Relaxed point defects in Ba3TiO5 (I4/mcm)

Each is one defect in a periodic cell, named by the atoms that it adds and removes. Nearby atoms may have rearranged, and its site needn't be the most stable one. Unless it was free, the lattice is the bulk crystal's, which may come from another functional.

One interstitial Ru atom (Ba24O40RuTi8, charge +1, atomic moments summing to 1 μB), loosely relaxed in r2SCAN:
73
Lattice="-7.3091 -7.3091 0 7.3091 -7.3091 0 0 0 11.8954" pbc="T T T"
Ba -2.314 -8.6 0.073
Ba 2.238 -5.932 0.116
O -0.238 -6.925 0.754
O -0.87 -2.369 1.636
O 4.559 -6.307 1.732
O 1.088 -12.055 1.781
O -4.62 -8.346 1.823
O -2.857 -6.103 1.79
O -1.001 -10.101 1.918
O 2.72 -8.54 1.94
O 1.094 -4.595 2.098
Ru -0.864 -5.676 2.21
Ba -7.272 -7.331 2.819
Ti 3.739 -7.396 2.941
Ti -0.106 -3.422 2.881
Ti 0.011 -11.205 2.954
Ti -3.647 -7.314 2.955
Ba 3.662 -3.665 2.951
Ba 3.552 -11.003 3.075
Ba 0.272 -7.91 3.313
O -1.255 -4.474 3.932
O -0.986 -12.291 3.989
O -2.631 -8.382 4.024
O 4.856 -8.315 4.034
O 2.662 -6.52 4.099
O -4.715 -6.403 4.1
O 1.028 -10.288 4.166
O 0.829 -2.496 4.153
O 3.646 -3.731 5.599
Ba 1.316 -4.954 5.74
Ba -2.337 -6.022 5.843
O -3.662 -3.68 5.839
Ba -1.374 -9.793 5.918
Ba -4.955 -8.635 5.922
Ba 1.274 -12.348 6.003
Ba 2.41 -8.683 5.981
O 0.001 -7.396 5.98
Ba 4.929 -6.065 5.96
Ba -1.285 -2.333 5.993
O -0.019 -0.018 6.308
O 2.632 -6.202 7.736
O 1.199 -2.882 7.686
O -1.191 -11.813 7.834
O 1.055 -10.007 7.789
O -2.706 -8.523 7.763
O -4.443 -6.225 7.768
O -1.061 -4.68 7.776
O 4.394 -8.448 7.878
Ba 3.589 -10.992 8.727
Ba -0.015 -7.3 8.684
Ti 0.061 -3.693 8.82
Ti -0.047 -10.9 8.919
Ti -3.598 -7.395 8.869
Ti 3.5 -7.254 8.932
Ba 7.275 -7.277 8.957
Ba 3.608 -3.698 8.951
O 0.904 -12.046 9.944
O -4.771 -8.266 9.939
O -0.861 -2.502 9.857
O -2.456 -6.573 10.02
O 4.65 -6.316 9.976
O 0.937 -4.735 10.025
O -0.854 -9.773 10.108
O 2.319 -8.011 10.102
O 3.553 -10.873 11.457
Ba -1.493 -4.715 11.495
O 3.634 -3.635 11.723
Ba -1.335 -12.253 11.84
Ba 4.949 -8.51 11.761
Ba -4.97 -6.033 11.772
Ba 1.299 -2.325 11.806
O 0.001 -14.553 11.891
Ba 1.352 -9.703 11.868

One interstitial Ru atom (Ba24O40RuTi8, charge +3, atomic moments summing to 0.9 μB), loosely relaxed in r2SCAN:
73
Lattice="-7.3091 -7.3091 0 7.3091 -7.3091 0 0 0 11.8954" pbc="T T T"
O 7.24 -7.277 0.044
Ba 1.385 -9.695 0.063
Ba -1.438 -4.955 0.087
O -0.465 -7.547 0.769
O -4.83 -8.109 1.647
O -0.985 -2.69 1.749
O -1.229 -10.215 1.796
O 4.713 -6.19 1.826
O 1.087 -11.941 1.921
O 2.695 -8.242 1.934
Ru -1.504 -8.331 2.001
O 1.174 -4.617 1.98
O -2.488 -6.351 2.176
Ba 0.005 -14.59 2.849
Ti -3.819 -7.372 2.916
Ti 0.027 -10.989 3.016
Ba 3.715 -10.851 3.021
Ti 3.832 -7.276 2.971
Ti 0.083 -3.528 2.963
Ba 3.628 -3.799 3.116
Ba 0.53 -6.913 3.455
O -2.569 -8.59 3.663
O 4.9 -8.33 3.977
O 1.077 -2.418 3.997
O -0.899 -12.038 4.137
O 0.988 -9.892 4.065
O -4.715 -6.521 4.203
O 2.924 -6.269 4.205
O -0.825 -4.546 4.157
O -3.623 -3.631 5.66
O -3.627 -10.908 5.813
Ba -2.365 -5.929 5.826
Ba 1.31 -12.243 5.948
Ba -1.297 -9.641 5.949
Ba 2.456 -8.647 5.955
O 0.041 -7.255 5.995
Ba 5.026 -6.032 6.021
Ba 1.357 -4.844 6.037
Ba -1.273 -2.35 5.987
Ba -5.035 -8.581 6.073
O -0.001 -0.004 6.299
O 1.129 -10 7.733
O -4.454 -6.081 7.665
O -1.125 -11.777 7.849
O 2.663 -6.246 7.819
O -1.153 -4.625 7.774
O 4.504 -8.462 7.855
O -2.647 -8.345 7.852
O 1.109 -2.892 7.915
Ba -0.021 -7.3 8.7
Ba 3.625 -3.783 8.728
Ti -3.67 -7.194 8.83
Ti 0.071 -10.895 8.898
Ti 3.571 -7.348 8.948
Ba -3.636 -3.665 8.925
Ba 7.228 -7.31 8.963
Ti -0.095 -3.773 8.97
O -4.879 -8.116 9.853
O 0.999 -12.022 9.969
O 4.689 -6.382 9.988
O -1.034 -2.648 10.043
O -0.691 -9.733 10.074
O 2.458 -8.189 10.123
O -2.661 -6.306 10.058
O 0.648 -4.979 10.125
Ba -2.693 -8.852 11.292
O 3.526 -3.742 11.452
Ba -1.296 -12.295 11.781
O 3.634 -10.962 11.841
Ba -5.006 -6.006 11.807
Ba 1.168 -2.316 11.793
Ba 4.929 -8.577 11.875
Ba 2.359 -5.935 11.878

Co in place of one Ti atom (Ba24CoO40Ti7, charge -1, atomic moments summing to 3.8 μB), relaxed in r2SCAN:
72
Lattice="-7.3091 -7.3091 0 7.3091 -7.3091 0 0 0 11.8954" pbc="T T T"
Ba -1.289 -12.248 0.046
Ba 1.273 -9.666 0.05
Ba -2.342 -8.613 0.009
Ba 4.946 -8.623 0.023
Ba -4.983 -5.989 0.012
Ba 2.348 -5.981 0.021
Ba -1.319 -4.958 0.016
Ba 1.306 -2.339 0.015
O 0.009 -7.26 0.305
O -0.024 -0.037 0.306
O 1.068 -11.878 1.785
O -1.094 -10.033 1.785
O -4.516 -8.455 1.866
O 2.771 -8.444 1.877
O -2.807 -6.153 1.863
O 4.524 -6.163 1.874
O 1.2 -4.436 1.866
O -1.214 -2.859 1.872
Ba -0.025 -14.495 2.98
Co -0.014 -10.954 2.981
Ba 3.526 -10.974 2.975
Ba -3.547 -10.941 2.98
Ba 0.009 -7.419 2.978
Ti -3.661 -7.303 2.973
Ti 3.646 -7.302 2.987
Ti -0.005 -3.649 2.98
O -2.521 -8.177 4.087
O 4.795 -8.155 4.099
O -4.803 -6.425 4.083
O 2.497 -6.444 4.095
O -0.793 -4.857 4.089
O 0.785 -2.445 4.092
O -0.931 -12.04 4.176
O 0.911 -9.873 4.176
O -3.619 -3.666 5.65
O 3.604 -3.631 5.655
Ba 1.281 -12.235 5.913
Ba -1.299 -9.677 5.914
Ba -4.982 -8.601 5.938
Ba 2.333 -8.626 5.949
Ba -2.339 -6.004 5.938
Ba 1.303 -4.958 5.946
Ba -1.319 -2.338 5.943
Ba 4.959 -5.98 5.952
O 0.003 -7.314 6.276
O 7.292 -7.293 6.275
O -1.176 -11.804 7.827
O 1.165 -10.11 7.827
O -2.797 -8.452 7.808
O 4.516 -8.454 7.829
O -4.525 -6.154 7.805
O 2.776 -6.153 7.832
O -1.137 -4.533 7.813
O 1.124 -2.76 7.818
Ti -0.005 -10.958 8.927
Ti -3.662 -7.302 8.916
Ba 0 -7.296 8.925
Ti 3.647 -7.304 8.938
Ba 7.296 -7.309 8.924
Ba -3.654 -3.655 8.928
Ti -0.007 -3.648 8.927
Ba 3.64 -3.641 8.928
O 0.842 -12.128 10.028
O -0.852 -9.789 10.029
O -4.811 -8.172 10.025
O 2.499 -8.166 10.05
O -2.511 -6.429 10.021
O 4.798 -6.441 10.046
O 0.878 -4.779 10.038
O -0.895 -2.518 10.039
O 3.635 -10.965 11.58
O -3.649 -10.949 11.577

Co in place of one Ti atom (Ba24CoO40Ti7, charge +1, atomic moments summing to 3.9 μB), loosely relaxed in r2SCAN:
72
Lattice="-7.3091 -7.3091 0 7.3091 -7.3091 0 0 0 11.8954" pbc="T T T"
O 0.002 -14.612 0.017
Ba -1.279 -12.247 0.03
O -3.649 -10.962 0.01
O 3.647 -10.966 0.008
Ba 1.279 -9.679 0.032
Ba -2.344 -8.621 0.002
Ba 4.959 -8.616 0.001
O -0.004 -7.313 0.026
Ba -4.965 -6.005 -0.001
Ba 2.349 -6.005 0.001
Ba -1.294 -4.944 0.002
Ba 1.297 -2.357 0.004
O 1.012 -11.963 1.873
O -1.01 -9.968 1.876
O -4.665 -8.326 1.854
O 2.638 -8.33 1.867
O -2.643 -6.29 1.852
O 4.675 -6.29 1.867
O 1.016 -4.676 1.863
O -1.015 -2.631 1.863
Ba 0.003 -14.594 2.978
Ba -3.608 -10.963 2.981
Co 0.002 -10.965 2.973
Ba 3.611 -10.963 2.981
Ti -3.654 -7.307 2.968
Ba 0.003 -7.331 2.977
Ti 3.656 -7.309 2.976
Ti 0.001 -3.653 2.973
O -1.01 -11.964 4.07
O 1.015 -9.969 4.07
O -2.632 -8.327 4.074
O 4.669 -8.326 4.089
O -4.672 -6.288 4.076
O 2.642 -6.291 4.087
O -1.015 -4.678 4.08
O 1.017 -2.63 4.081
O -0.004 -14.611 5.932
Ba 1.281 -12.247 5.912
O -3.649 -10.964 5.941
O 3.648 -10.96 5.946
Ba -1.278 -9.686 5.909
Ba -4.957 -8.608 5.939
Ba 2.353 -8.612 5.939
O 0.002 -7.316 5.934
Ba -2.353 -6.003 5.94
Ba 4.957 -6.004 5.941
Ba 1.294 -4.947 5.937
Ba -1.296 -2.364 5.938
O -1.02 -11.987 7.815
O 1.018 -9.939 7.812
O -2.634 -8.33 7.803
O 4.671 -8.324 7.81
O -4.672 -6.291 7.804
O 2.64 -6.293 7.808
O -1.016 -4.676 7.811
O 1.02 -2.633 7.811
Ba 0.003 -14.614 8.928
Ba -3.644 -10.963 8.927
Ti 0 -10.963 8.919
Ba 3.649 -10.962 8.924
Ti -3.653 -7.31 8.915
Ba 0.002 -7.314 8.924
Ti 3.654 -7.309 8.927
Ti 0.001 -3.654 8.92
O 1.02 -11.985 10.024
O -1.016 -9.94 10.027
O -4.665 -8.326 10.034
O 2.635 -8.329 10.037
O -2.638 -6.297 10.034
O 4.673 -6.291 10.04
O 1.018 -4.674 10.03
O -1.016 -2.632 10.029

Co in place of one Ti atom (Ba24CoO40Ti7, charge -3, atomic moments summing to 2.1 μB), loosely relaxed in r2SCAN:
72
Lattice="-7.3091 -7.3091 0 7.3091 -7.3091 0 0 0 11.8954" pbc="T T T"
Ba -1.249 -12.209 0.034
Ba 1.244 -9.715 0.038
Ba 4.959 -8.611 0.024
Ba 2.351 -6.007 0.019
Ba -1.297 -4.95 0.038
Ba 1.298 -2.359 0.045
O 1.05 -12.014 1.672
O -1.058 -9.907 1.668
O -4.655 -8.32 1.847
O -2.65 -6.296 1.843
O 1 -4.663 1.83
O -1.008 -2.66 1.837
O 2.633 -8.322 1.865
O 4.678 -6.285 1.873
Ba 0 -14.283 2.968
Ba -3.301 -10.955 2.974
Co 0.001 -10.959 2.975
Ba 3.309 -10.954 2.97
Ba 0 -7.674 2.973
Ti -3.652 -7.305 2.953
Ti 3.653 -7.306 2.991
Ti 0 -3.661 2.976
O -2.631 -8.32 4.078
O 4.657 -8.319 4.098
O -4.679 -6.285 4.07
O 2.65 -6.298 4.102
O -0.998 -4.664 4.122
O 1.005 -2.657 4.115
O -1.047 -12.018 4.278
O 1.061 -9.908 4.281
Ba 1.254 -12.212 5.913
Ba -1.246 -9.713 5.907
Ba -4.952 -8.607 5.921
Ba -2.354 -6.013 5.927
Ba 1.304 -4.955 5.908
Ba -1.301 -2.354 5.903
Ba 2.364 -8.604 5.973
O -0.002 -7.281 6.043
Ba 4.95 -6.016 5.967
O -3.626 -3.663 6.034
O 3.632 -3.647 6.032
O 0.006 -0.027 6.027
O -1.02 -11.992 7.824
O 1.029 -9.945 7.829
O -2.637 -8.323 7.802
O -4.679 -6.296 7.803
O -1.02 -4.668 7.816
O 1.016 -2.634 7.808
O 4.69 -8.344 7.854
O 2.633 -6.271 7.855
Ti 0.001 -10.967 8.919
Ti -3.658 -7.31 8.903
Ba 0.001 -7.307 8.92
Ti 3.659 -7.31 8.94
Ba -3.655 -3.654 8.921
Ba 3.656 -3.655 8.917
Ti 0.001 -3.65 8.918
Ba 0 0 8.916
O 1.019 -11.993 10.015
O -1.026 -9.945 10.01
O -4.69 -8.343 9.989
O 2.638 -8.322 10.042
O -2.631 -6.27 9.987
O 4.682 -6.296 10.04
O 1.022 -4.667 10.02
O -1.012 -2.633 10.028
O 0.003 -7.28 11.796
O 3.629 -3.662 11.807
O -3.631 -3.646 11.808
O -0.004 -0.027 11.827
Ba -2.357 -8.606 11.869
Ba -4.951 -6.012 11.875

Co in place of one Ti atom (Ba24CoO40Ti7, charge -2, atomic moments summing to 2.9 μB), loosely relaxed in r2SCAN:
72
Lattice="-7.3091 -7.3091 0 7.3091 -7.3091 0 0 0 11.8954" pbc="T T T"
Ba -2.352 -8.607 0.003
Ba 4.946 -8.628 0.027
Ba -4.971 -5.997 0.003
Ba 2.351 -5.978 0.026
Ba -1.33 -4.963 0.025
Ba 1.311 -2.33 0.026
Ba -1.28 -12.237 0.072
Ba 1.26 -9.673 0.074
O 0.014 -7.235 0.293
O -0.03 -0.057 0.296
O 1.12 -11.939 1.721
O -1.14 -9.973 1.72
O -4.514 -8.453 1.871
O 2.767 -8.432 1.865
O -2.811 -6.152 1.868
O 4.528 -6.174 1.865
O 1.218 -4.407 1.863
O -1.231 -2.891 1.865
Ba -0.026 -14.402 2.973
Co -0.01 -10.954 2.976
Ba 3.439 -10.975 2.988
Ba -3.457 -10.94 2.985
Ba 0.011 -7.512 2.968
Ti -3.661 -7.303 2.976
Ti 3.648 -7.303 2.988
Ti -0.007 -3.65 2.979
O -2.529 -8.178 4.1
O 4.794 -8.159 4.095
O -4.794 -6.425 4.099
O 2.501 -6.448 4.095
O -0.766 -4.875 4.092
O 0.753 -2.428 4.096
O -0.992 -12.086 4.232
O 0.976 -9.826 4.233
O -3.6 -3.676 5.669
O 3.585 -3.62 5.666
Ba 1.263 -12.22 5.887
Ba -1.281 -9.696 5.888
Ba -4.993 -8.603 5.934
Ba -2.331 -6.003 5.935
Ba 1.309 -4.96 5.934
Ba -1.324 -2.336 5.934
Ba 2.335 -8.62 5.957
Ba 4.96 -5.984 5.956
O 0.004 -7.302 6.306
O 7.29 -7.304 6.308
O -1.18 -11.796 7.829
O 1.167 -10.119 7.828
O -2.798 -8.45 7.796
O -4.526 -6.153 7.795
O -1.141 -4.526 7.815
O 1.126 -2.769 7.815
O 4.521 -8.46 7.851
O 2.774 -6.145 7.851
Ti -0.006 -10.958 8.929
Ba -3.663 -10.945 8.911
Ti -3.662 -7.302 8.903
Ba 0.005 -7.295 8.939
Ba 7.291 -7.311 8.941
Ba -3.659 -3.661 8.914
Ti -0.007 -3.648 8.928
Ti 3.647 -7.303 8.95
O 0.831 -12.133 10.03
O -0.843 -9.783 10.03
O -4.814 -8.183 10.001
O -2.508 -6.421 10
O 0.873 -4.78 10.041
O -0.887 -2.516 10.042
O 2.493 -8.159 10.057
O 4.8 -6.446 10.058
O 3.642 -10.961 11.545
O -3.66 -10.95 11.544

Co in place of one Ti atom (Ba24CoO40Ti7, atomic moments summing to 4.7 μB), loosely relaxed in r2SCAN:
72
Lattice="-7.3091 -7.3091 0 7.3091 -7.3091 0 0 0 11.8954" pbc="T T T"
Ba -1.305 -12.262 0.032
Ba 1.29 -9.652 0.032
Ba -2.35 -8.607 0.001
Ba 4.95 -8.615 0.012
Ba -4.975 -5.997 0.002
Ba 2.343 -5.99 0.011
Ba -1.319 -4.956 0.006
Ba 1.305 -2.341 0.007
O -0.007 -7.29 0.308
O 7.301 -7.316 0.31
O 1.08 -11.858 1.885
O -1.098 -10.055 1.884
O -4.521 -8.452 1.862
O 2.767 -8.44 1.876
O -2.8 -6.152 1.862
O 4.528 -6.164 1.877
O 1.159 -4.494 1.869
O -1.173 -2.806 1.869
Ba -0.015 -14.577 2.98
Ba -3.625 -10.952 2.98
Co -0.009 -10.955 2.981
Ba 3.611 -10.963 2.98
Ti -3.661 -7.302 2.973
Ba 0 -7.335 2.979
Ti 3.647 -7.302 2.986
Ti -0.007 -3.649 2.98
O -0.911 -12.044 4.077
O 0.895 -9.868 4.076
O -2.517 -8.173 4.084
O 4.789 -8.172 4.097
O -4.807 -6.431 4.082
O 2.505 -6.433 4.098
O -0.852 -4.813 4.091
O 0.837 -2.484 4.091
O -3.648 -3.654 5.653
O 3.633 -3.641 5.653
Ba 1.298 -12.253 5.926
Ba -1.315 -9.66 5.927
Ba -4.976 -8.603 5.947
Ba -2.348 -6.001 5.948
Ba 2.343 -8.617 5.957
Ba 4.95 -5.989 5.958
Ba 1.301 -4.958 5.954
Ba -1.316 -2.337 5.953
O -0.017 -14.594 6.241
O 0.002 -7.32 6.242
O -1.163 -11.814 7.817
O 1.148 -10.099 7.818
O -2.783 -8.442 7.81
O 4.517 -8.446 7.821
O -4.541 -6.163 7.81
O 2.776 -6.16 7.823
O -1.137 -4.537 7.817
O 1.122 -2.757 7.817
Ti -0.007 -10.958 8.927
Ti -3.662 -7.303 8.918
Ba -0.005 -7.302 8.915
Ti 3.647 -7.304 8.936
Ba 7.3 -7.303 8.914
Ba -3.655 -3.654 8.939
Ti -0.007 -3.648 8.927
Ba 3.639 -3.642 8.938
O 0.853 -12.111 10.037
O -0.868 -9.805 10.038
O -4.799 -8.18 10.033
O 2.501 -8.174 10.045
O -2.524 -6.425 10.032
O 4.793 -6.432 10.044
O 0.879 -4.78 10.036
O -0.894 -2.516 10.038
O -3.644 -10.953 11.612
O 3.628 -10.962 11.612

Cr in place of one Ti atom (Ba24CrO40Ti7, charge +2), loosely relaxed in r2SCAN:
72
Lattice="-7.3091 -7.3091 0 7.3091 -7.3091 0 0 0 11.8954" pbc="T T T"
Ba 4.957 -8.608 0.007
Ba 2.353 -6.006 0.009
O 0.01 -14.59 0.061
O -3.622 -10.952 0.063
O 3.626 -10.977 0.064
O -0.01 -7.34 0.062
O -4.678 -8.33 1.854
O 2.623 -8.34 1.905
O -2.633 -6.285 1.853
O 4.69 -6.273 1.911
O 1.024 -4.678 1.882
O -1.026 -2.63 1.882
O 0.942 -11.908 1.987
O -0.939 -10.023 1.993
Cr 0.005 -10.965 2.973
Ti -3.654 -7.308 2.954
Ti 3.656 -7.309 2.992
Ba 0.001 -7.199 2.97
Ba -3.549 -3.652 2.974
Ti 0 -3.654 2.973
Ba 3.545 -3.654 2.975
Ba 0 -0.108 2.975
O -0.933 -11.908 3.96
O 0.95 -10.026 3.955
O -2.62 -8.341 4.037
O -4.686 -6.275 4.04
O 4.677 -8.331 4.093
O 2.631 -6.287 4.091
O -1.025 -4.678 4.064
O 1.024 -2.63 4.065
O -0.009 -14.588 5.885
O -3.623 -10.976 5.875
O 3.626 -10.952 5.887
Ba -4.955 -8.611 5.939
O 0.012 -7.34 5.878
Ba -2.351 -6.008 5.94
Ba 1.327 -12.285 5.978
Ba -1.325 -9.639 5.976
Ba 2.369 -8.598 5.967
Ba 4.943 -6.022 5.965
Ba 1.299 -4.952 5.96
Ba -1.3 -2.355 5.961
O -1.018 -11.981 7.805
O 1.016 -9.944 7.805
O -2.634 -8.331 7.808
O 4.665 -8.317 7.804
O -4.675 -6.29 7.81
O 2.646 -6.3 7.802
O -1.023 -4.677 7.817
O 1.024 -2.632 7.816
Ti -0.001 -10.963 8.92
Ti -3.653 -7.31 8.913
Ba -0.002 -7.301 8.921
Ti 3.654 -7.309 8.929
Ba -3.649 -3.654 8.916
Ti 0 -3.654 8.921
Ba 3.651 -3.653 8.923
Ba 0.002 -0.006 8.925
O 1.018 -11.98 10.033
O -1.017 -9.945 10.036
O -4.66 -8.321 10.039
O 2.633 -8.33 10.032
O -2.644 -6.302 10.039
O 4.674 -6.287 10.032
O 1.025 -4.676 10.024
O -1.024 -2.631 10.024
Ba -1.321 -12.287 11.864
Ba 1.324 -9.642 11.867
Ba -2.364 -8.597 11.877
Ba -4.947 -6.021 11.873
Ba -1.294 -4.954 11.879
Ba 1.299 -2.357 11.881

Cr in place of one Ti atom (Ba24CrO40Ti7, charge -2, atomic moments summing to 3.2 μB), loosely relaxed in r2SCAN:
72
Lattice="-7.3091 -7.3091 0 7.3091 -7.3091 0 0 0 11.8954" pbc="T T T"
Ba 4.983 -8.604 0.017
Ba 2.329 -6.013 0.02
Ba -1.31 -4.966 0.005
Ba 1.311 -2.342 0.002
Ba -1.282 -12.227 0.055
Ba 1.283 -9.701 0.054
O 3.56 -3.697 0.24
O -3.56 -3.611 0.241
O 1.1 -11.918 1.668
O -1.103 -10.012 1.669
O -4.808 -8.168 1.854
O 2.504 -8.174 1.876
O -2.501 -6.454 1.852
O 4.808 -6.446 1.877
O 0.769 -4.882 1.873
O -0.764 -2.434 1.862
Ba 0.04 -14.452 2.961
Ba -3.481 -10.964 2.95
Cr 0.001 -10.963 2.981
Ba 3.482 -10.962 2.953
Ba -0.038 -7.48 2.96
Ti -3.654 -7.31 2.958
Ti 3.655 -7.309 2.991
Ti 0 -3.655 2.978
O 4.501 -8.466 4.091
O -2.776 -8.434 4.08
O -4.533 -6.184 4.078
O 2.813 -6.15 4.092
O -1.209 -4.434 4.09
O 1.199 -2.868 4.096
O -1.239 -11.738 4.285
O 1.242 -10.187 4.285
O 0.002 -7.274 5.583
O 0.001 -0.032 5.585
Ba 1.278 -12.259 5.912
Ba -1.276 -9.666 5.913
Ba -4.955 -8.638 5.927
Ba 2.357 -8.649 5.942
Ba -2.352 -5.98 5.925
Ba 4.956 -5.97 5.94
Ba 1.321 -4.979 5.925
Ba -1.317 -2.328 5.925
O -3.616 -3.664 6.347
O 3.619 -3.643 6.343
O -0.854 -12.136 7.832
O 0.854 -9.79 7.831
O 4.817 -8.177 7.841
O -2.484 -8.141 7.799
O -4.82 -6.474 7.796
O 2.497 -6.438 7.841
O -0.857 -4.806 7.8
O 0.861 -2.501 7.805
Ti 0 -10.963 8.922
Ba -7.305 -7.305 8.936
Ti -3.654 -7.309 8.904
Ba -0.001 -7.311 8.938
Ti 3.656 -7.309 8.939
Ti 0.001 -3.654 8.911
Ba 3.654 -10.945 8.963
Ba 3.655 -3.675 8.957
O 1.166 -11.819 10.017
O -1.165 -10.11 10.018
O -4.519 -8.475 10
O 2.788 -8.45 10.05
O -2.789 -6.144 10.002
O 1.124 -4.54 10.03
O -1.125 -2.771 10.028
O 4.522 -6.169 10.053
O -7.282 -7.297 11.571
O -0.024 -7.321 11.573
Ba -2.363 -8.641 11.881
Ba -4.943 -5.976 11.884

Cr in place of one Ti atom (Ba24CrO40Ti7, charge -1, atomic moments summing to 2.5 μB), loosely relaxed in r2SCAN:
72
Lattice="-7.3091 -7.3091 0 7.3091 -7.3091 0 0 0 11.8954" pbc="T T T"
Ba -1.274 -12.258 0.032
Ba 1.293 -9.652 0.026
Ba -2.328 -8.614 0.005
Ba 4.957 -8.63 0.02
Ba -4.971 -5.993 0.005
Ba 2.362 -5.984 0.022
Ba -1.305 -4.957 0.01
Ba 1.316 -2.34 0.017
O 0.019 -7.254 0.331
O -0.01 -0.043 0.33
O 1.055 -11.844 1.714
O -1.034 -10.065 1.714
O -4.5 -8.459 1.856
O 2.781 -8.447 1.888
O 4.542 -6.16 1.89
O -2.796 -6.15 1.858
O 1.207 -4.449 1.872
O -1.198 -2.855 1.871
Ba -0.014 -14.51 2.985
Cr 0.01 -10.955 2.978
Ba 3.561 -10.977 2.968
Ba -3.544 -10.937 2.959
Ba 0.027 -7.403 2.992
Ti -3.65 -7.304 2.963
Ti 3.66 -7.304 2.995
Ti 0.005 -3.651 2.982
O -2.503 -8.184 4.066
O 4.814 -8.156 4.1
O -4.796 -6.425 4.066
O 2.507 -6.45 4.1
O -0.791 -4.852 4.091
O 0.803 -2.444 4.087
O -0.881 -12.002 4.239
O 0.897 -9.909 4.242
O -3.599 -3.664 5.63
O 3.611 -3.633 5.62
Ba 1.308 -12.243 5.927
Ba -1.299 -9.675 5.929
Ba -4.97 -8.6 5.938
Ba -2.325 -6.01 5.936
Ba 1.319 -4.961 5.947
Ba -1.304 -2.339 5.945
Ba 2.349 -8.622 5.951
Ba 4.972 -5.98 5.952
O -0.004 -14.61 6.269
O 0.016 -7.307 6.277
O -1.157 -11.816 7.829
O 1.17 -10.099 7.829
O -2.796 -8.456 7.81
O 4.527 -8.463 7.831
O -4.503 -6.151 7.81
O 2.798 -6.146 7.829
O -1.128 -4.532 7.817
O 1.138 -2.766 7.816
Ba 0 -14.613 8.917
Ba -3.648 -10.951 8.929
Ti 0.006 -10.957 8.927
Ti -3.651 -7.305 8.921
Ba 0.013 -7.304 8.924
Ti 3.661 -7.305 8.935
Ba -3.648 -3.656 8.937
Ti 0.005 -3.649 8.929
O 0.864 -12.123 10.023
O -0.854 -9.794 10.024
O -4.808 -8.171 10.026
O 2.505 -8.155 10.044
O 4.813 -6.451 10.047
O -2.491 -6.438 10.023
O 0.893 -4.782 10.038
O -0.875 -2.515 10.041
O -3.644 -10.951 11.581
O -3.653 -3.659 11.585

Cr in place of one Ti atom (Ba24CrO40Ti7, charge +1, atomic moments summing to 0.9 μB), loosely relaxed in r2SCAN:
72
Lattice="-7.3091 -7.3091 0 7.3091 -7.3091 0 0 0 11.8954" pbc="T T T"
O 0.012 -14.601 0.035
O -3.636 -10.952 0.039
O 3.65 -10.964 0.035
Ba 4.957 -8.598 0.001
O 0.002 -7.319 0.037
Ba 2.365 -6.007 0.003
O 0.966 -11.904 1.929
O -0.943 -10.008 1.938
O -4.675 -8.326 1.863
O 2.633 -8.334 1.894
O -2.634 -6.284 1.854
O 4.692 -6.275 1.907
O 1.026 -4.674 1.878
O -1.021 -2.627 1.878
Cr 0.012 -10.96 2.974
Ti -3.65 -7.304 2.961
Ba 0.001 -7.251 2.971
Ti 3.658 -7.307 2.989
Ba -3.605 -3.652 2.972
Ti 0 -3.653 2.974
Ba 3.606 -3.654 2.985
Ba 0.003 -0.049 2.982
O -0.936 -11.915 4.016
O 0.966 -10.014 4.02
O -2.618 -8.331 4.048
O 4.674 -8.333 4.091
O -4.675 -6.274 4.053
O 2.629 -6.29 4.086
O -1.023 -4.675 4.071
O 1.024 -2.629 4.068
O 0 -14.601 5.909
O -3.636 -10.966 5.897
O 3.647 -10.957 5.937
Ba -4.952 -8.608 5.945
O 0.008 -7.322 5.919
Ba -2.35 -6.007 5.945
Ba 4.954 -6.01 5.949
Ba 1.317 -12.272 5.955
Ba -1.312 -9.65 5.953
Ba 2.365 -8.601 5.955
Ba 1.306 -4.952 5.957
Ba -1.297 -2.349 5.958
O -1.018 -11.978 7.809
O 1.018 -9.94 7.812
O -2.633 -8.33 7.814
O 4.678 -8.313 7.81
O -4.673 -6.29 7.816
O 2.651 -6.287 7.807
O -1.017 -4.676 7.822
O 1.027 -2.632 7.819
Ba -3.65 -10.961 8.932
Ti 0.001 -10.961 8.922
Ba 3.656 -10.958 8.918
Ba -7.305 -7.306 8.928
Ti -3.651 -7.309 8.921
Ba 0.006 -7.307 8.92
Ti 3.658 -7.305 8.926
Ti 0.005 -3.652 8.923
O 1.021 -11.98 10.029
O -1.016 -9.943 10.034
O -4.66 -8.322 10.041
O 2.635 -8.327 10.027
O -2.635 -6.297 10.037
O 4.677 -6.284 10.031
O 1.027 -4.673 10.028
O -1.017 -2.629 10.026
Ba -1.308 -12.273 11.892
Ba 1.316 -9.653 11.888
Ba -2.347 -8.604 11.894
Ba -4.951 -6.003 11.888
Ba -1.296 -4.955 11.887
Ba 1.303 -2.352 11.887
